Relaxed surfaces of Sn2AgLiF10O2H4 (P1)

Miller indices refer to the conventional cell with roughly a = 4.9 Å, b = 5.0 Å, c = 9.8 Å, alpha = 77.0°, beta = 83.0°, gamma = 92.0°. A slab's termination, or an adsorbate's site, needn't be the most stable one. Unless it was free, the lattice is the bulk crystal's, which may come from another functional.

A (001) slab (2 Ag, 20 F, 8 H, 2 Li, 4 O and 4 Sn atoms), relaxed in r2SCAN with the first 20 atoms held:
40
Lattice="5.0088 0 0 -0.1902 5.0068 0 0 0 31.7948" pbc="T T F"
F 0.132 2.361 12.026
F 1.959 0.453 12.445
H 3.549 2.879 12.384
H 2.525 4.098 12.641
O 2.842 3.219 12.979
Sn 1.302 1.926 13.547
O 4.772 0.727 14.303
H -0.125 4.789 14.387
F 0.561 3.456 14.538
F 2.361 1.465 15.107
H 4.376 0.957 15.171
Ag 2.215 3.531 16.624
F 3.983 0.102 16.894
F 0.381 2.233 17.094
Sn 4.682 1.061 18.508
F 1.027 4.808 18.484
F 3.088 2.253 18.606
Li 1.968 3.551 19.663
F 3.588 4.825 19.733
F 0.563 2.108 19.917
Ag 0.867 1.477 7.23
F 2.365 3.072 7.485
F 4.214 0.055 7.553
F 4.694 2.698 9.04
Sn 3.2 4.014 9.022
F 1.875 0.289 9.132
Li 0.7 1.52 10.238
F 2.267 2.849 10.306
F 4.339 0.056 10.391
F 1.335 4.501 21.504
F 3.221 2.604 21.696
H 4.966 0.031 21.853
H 3.873 1.199 22.005
O 4.214 0.354 22.404
Sn 2.563 3.963 22.948
O 1.153 2.634 23.653
H 1.416 1.709 23.898
H 0.251 2.889 23.985
F 1.998 0.315 24.129
F 3.825 3.305 24.293

A (001) slab (2 Ag, 20 F, 8 H, 2 Li, 4 O and 4 Sn atoms), relaxed in r2SCAN with the first 20 atoms held:
40
Lattice="5.0088 0 0 -0.1902 5.0068 0 0 0 31.7149" pbc="T T F"
Ag 2.215 3.531 11.798
F 3.983 0.102 12.068
F 0.381 2.233 12.268
Sn 4.682 1.061 13.682
F 1.027 4.808 13.658
F 3.088 2.253 13.78
Li 1.968 3.551 14.836
F 3.588 4.825 14.907
F 0.563 2.108 15.091
F 1.405 4.458 16.624
F 3.233 2.55 17.042
H -0.186 4.976 16.982
H 3.988 1.188 17.239
O 4.305 0.309 17.577
Sn 2.575 4.023 18.145
O 1.036 2.824 18.901
H 1.338 1.879 18.985
F 2.025 0.546 19.135
F 3.634 3.562 19.704
H 0.64 3.054 19.769
F 0.001 2.556 7.277
F 1.914 0.546 7.558
H 3.588 3 7.605
H 2.431 4.2 7.721
O 2.696 3.274 7.955
Sn 1.248 1.996 8.683
O 4.783 0.74 9.452
H -0.078 4.823 9.619
F 0.542 3.484 9.77
F 2.404 1.545 10.179
H 4.299 1.01 10.261
Ag 3.613 0.703 21.199
F 0.246 2.202 21.511
F 1.676 4.3 21.649
F 2.474 1.922 23.117
Sn 0.944 3.196 23.117
F 4.386 4.424 23.146
Li 3.506 0.661 24.143
F -0.028 1.999 24.328
F 1.882 4.319 24.427

A (1-10) slab (4 Ag, 40 F, 16 H, 4 Li, 8 O and 8 Sn atoms), relaxed in r2SCAN with the first 33 atoms held:
80
Lattice="6.9489 0 0 2.3939 9.4391 0 0 0 29.1573" pbc="T T F"
F 5.266 7.719 11.831
H 1.33 1.396 12.431
F 2.953 3.324 12.387
H 8.177 8.304 12.385
O 1.439 0.504 12.826
Ag 5.16 2.831 12.781
F 7.39 3.099 12.839
Sn 1.617 4.719 12.769
Li 5.003 5.876 12.762
F 2.989 6.131 12.766
F 7.044 5.93 13.05
Sn 5.763 9.173 13.061
O 7.763 8.593 13.241
H 0.967 0.538 13.702
H 8.009 7.957 13.951
F 3.772 1.229 14.23
F 4.844 4.724 14.406
F 5.158 7.987 14.491
F 1.781 4.582 14.751
F 0.483 0.608 15.128
F 8.739 7.514 15.434
H 4.803 1.191 16.034
F 6.426 3.119 15.99
H 4.701 8.099 15.988
O 4.912 0.299 16.429
Ag 1.684 2.626 16.384
F 3.915 2.893 16.442
Sn 5.091 4.514 16.373
Li 1.527 5.671 16.365
F 6.462 5.926 16.369
F 3.568 5.725 16.653
Sn 2.288 8.968 16.664
O 4.288 8.388 16.844
F 4.63 4.772 7.337
F 0.588 0.986 7.869
F 8.652 7.786 8.273
H 5.132 1.792 8.911
F 6.261 3.266 9.033
O 4.985 0.841 9.102
Ag 1.559 2.97 9.079
Sn 4.956 4.747 9.215
F 6.337 6.153 9.179
H 3.964 7.417 9.318
Sn 9.238 9.327 9.294
F 3.712 3.205 9.491
F 3.432 6.016 9.467
O 4.149 8.385 9.51
Li 8.165 6.414 9.6
H 4.462 0.821 9.935
H 4.547 8.344 10.404
F 0.447 1.241 10.593
F 1.309 4.936 10.825
F 8.487 8.194 10.801
F 5.174 4.771 11.203
F 3.932 0.777 11.498
H 4.423 0.295 17.295
H 4.523 7.783 17.582
F 0.36 0.868 17.991
F 8.12 4.749 18.08
F 8.681 7.747 18.089
F 5.199 4.443 18.374
F 3.981 0.168 18.798
F 2.517 2.598 18.805
F 4.889 7.39 19.154
H 8.022 7.747 19.526
H 1.148 0.619 19.578
Li 4.668 5.622 19.708
Ag 4.613 2.45 19.831
F 6.845 2.691 19.779
Sn 1.435 3.91 19.84
F 3.008 5.062 20.184
O 1.566 0.406 20.442
O 7.553 7.692 20.395
Sn 5.726 8.699 20.45
H 7.472 6.723 20.624
F 7.171 5.222 20.692
H 1.692 1.281 20.911
F 1.976 2.814 21.386
F 4.105 0.709 21.473
F 5.148 7.467 21.789
